Relaxed surfaces of LiPd2Be15 (P3m1)

Miller indices refer to the conventional cell with roughly a = 4.2 Å, c = 10.4 Å. A slab's termination, or an adsorbate's site, needn't be the most stable one. Unless it was free, the lattice is the bulk crystal's, which may come from another functional.

A (0001) slab (15 Be, 1 Li and 2 Pd atoms), relaxed in r2SCAN with the first 6 atoms held:
18
Lattice="4.2281 0 0 -2.114 3.6616 0 0 0 23.3493" pbc="T T F"
Be 0 1.219 10.593
Be -1.058 3.052 10.593
Be 1.058 3.052 10.593
Be 2.114 1.221 11.919
Be 0 0 12.331
Pd 0 2.441 12.726
Be 1.455 0.07 7.043
Be 3.44 1.225 7.043
Be 1.447 2.367 7.043
Be 0 0 8.731
Be 0 2.441 8.748
Pd 2.114 1.221 9.327
Be 1.062 0.613 14.076
Be 3.166 0.614 14.076
Be 2.113 2.435 14.076
Be 0 2.441 15.197
Be 2.114 1.221 15.752
Li 0 0 16.441

A (10-10) slab (45 Be, 3 Li and 6 Pd atoms), relaxed in r2SCAN with the first 22 atoms held:
54
Lattice="4.2281 0 0 0 10.3948 0 0 0 25.2648" pbc="T T F"
Be 0 1.311 10.796
Be 2.114 2.626 10.802
Be 2.114 6.503 10.802
Li 2.114 10.381 10.802
Be 1.058 4.765 11.411
Be 3.17 4.765 11.411
Be 0 3.015 12.022
Pd 0 6.897 12.022
Be 2.114 8.222 12.031
Be 0 9.486 12.022
Be 1.062 1.311 12.635
Be 3.166 1.311 12.635
Pd 2.114 3.488 13.243
Be 0 4.765 13.244
Be 2.114 6.091 13.243
Be 2.114 9.968 13.243
Be 1.065 8.222 13.848
Be 3.163 8.222 13.848
Be 2.114 1.311 14.457
Be 0 2.626 14.463
Be 0 6.503 14.463
Li 0 10.381 14.463
Be 0 6.558 7.321
Be 1.023 4.857 7.828
Be 3.205 4.857 7.828
Be 0 8.354 8.312
Pd 2.114 6.969 8.382
Be 2.114 3.003 8.519
Be 2.114 9.489 8.651
Be 1.087 1.222 8.926
Be 3.141 1.222 8.926
Pd 0 3.428 9.532
Be 2.114 4.79 9.58
Be 0 6.104 9.642
Be 0 9.962 9.584
Be 1.05 8.231 10.201
Be 3.178 8.231 10.201
Be 1.054 4.785 15.078
Be 3.174 4.785 15.078
Be 2.114 3.03 15.649
Pd 2.114 6.88 15.709
Be 0 8.196 15.683
Be 2.114 9.472 15.741
Be 1.063 1.292 16.317
Be 3.165 1.292 16.317
Be 0 6.061 16.634
Pd 0 3.567 16.863
Be 2.114 4.804 16.998
Be 0 9.962 17.04
Be 1.079 8.183 17.42
Be 3.149 8.183 17.42
Be 2.114 2.631 17.748
Be 0 1.648 18.052
Li 2.114 10.351 18.401

A (10-12) slab (60 Be, 4 Li and 8 Pd atoms), relaxed in r2SCAN with the first 26 atoms held:
72
Lattice="4.2281 0 0 0 12.7154 0 0 0 26.2663" pbc="T T F"
Be 2.114 3.207 11.144
Be 2.114 9.573 11.143
Pd 2.114 12.052 11.404
Be 1.049 4.967 11.632
Be 3.179 4.967 11.632
Be 0 10.644 11.905
Be 0 0.379 12.14
Be 0 6.743 12.142
Pd 0 2.827 12.369
Be 1.052 8.514 12.647
Be 3.176 8.514 12.647
Be 2.114 1.464 12.903
Be 2.114 3.905 13.14
Be 2.114 10.26 13.127
Li 2.114 6.377 13.378
Be 1.056 12.042 13.635
Be 3.172 12.042 13.635
Be 0 4.943 13.86
Be 0 1.098 14.137
Be 0 7.464 14.136
Pd 0 9.944 14.397
Be 1.065 2.858 14.625
Be 3.163 2.858 14.625
Be 2.114 8.536 14.898
Be 2.114 4.634 15.136
Be 2.114 10.986 15.133
Li 2.114 10.541 7.165
Be 2.114 1.424 7.415
Be 1.018 3.436 7.693
Be 3.21 3.436 7.693
Be 0 11.786 8.127
Be 0 5.218 8.176
Be 0 9.189 8.318
Pd 0 1.373 8.426
Be 1.053 7.141 8.652
Be 3.176 7.141 8.652
Be 2.114 8.87 9.06
Be 2.114 12.682 9.057
Be 2.114 2.484 9.174
Pd 2.114 4.948 9.315
Be 1.072 10.642 9.583
Be 3.156 10.642 9.583
Be 0 3.568 9.942
Be 0 5.994 10.128
Be 0 12.357 10.164
Li 0 8.486 10.461
Be 1.06 1.431 10.648
Be 3.168 1.431 10.648
Be 2.114 7.004 10.855
Pd 2.114 0.725 15.365
Be 1.077 6.417 15.618
Be 3.151 6.417 15.618
Be 0 12.072 15.908
Be 0 1.795 16.183
Be 0 8.128 16.167
Li 0 4.296 16.31
Be 1.057 9.934 16.62
Be 3.171 9.934 16.62
Be 2.114 2.752 16.917
Be 2.114 11.709 17.079
Be 2.114 5.558 17.234
Pd 2.114 7.904 17.352
Be 0 6.427 17.612
Be 1.051 0.699 17.665
Be 3.177 0.699 17.665
Be 0 2.523 18.18
Be 0 8.894 18.239
Pd 0 11.302 18.301
Be 1.04 4.296 18.443
Be 3.188 4.296 18.443
Be 2.114 9.96 18.582
Be 2.114 12.044 19.08
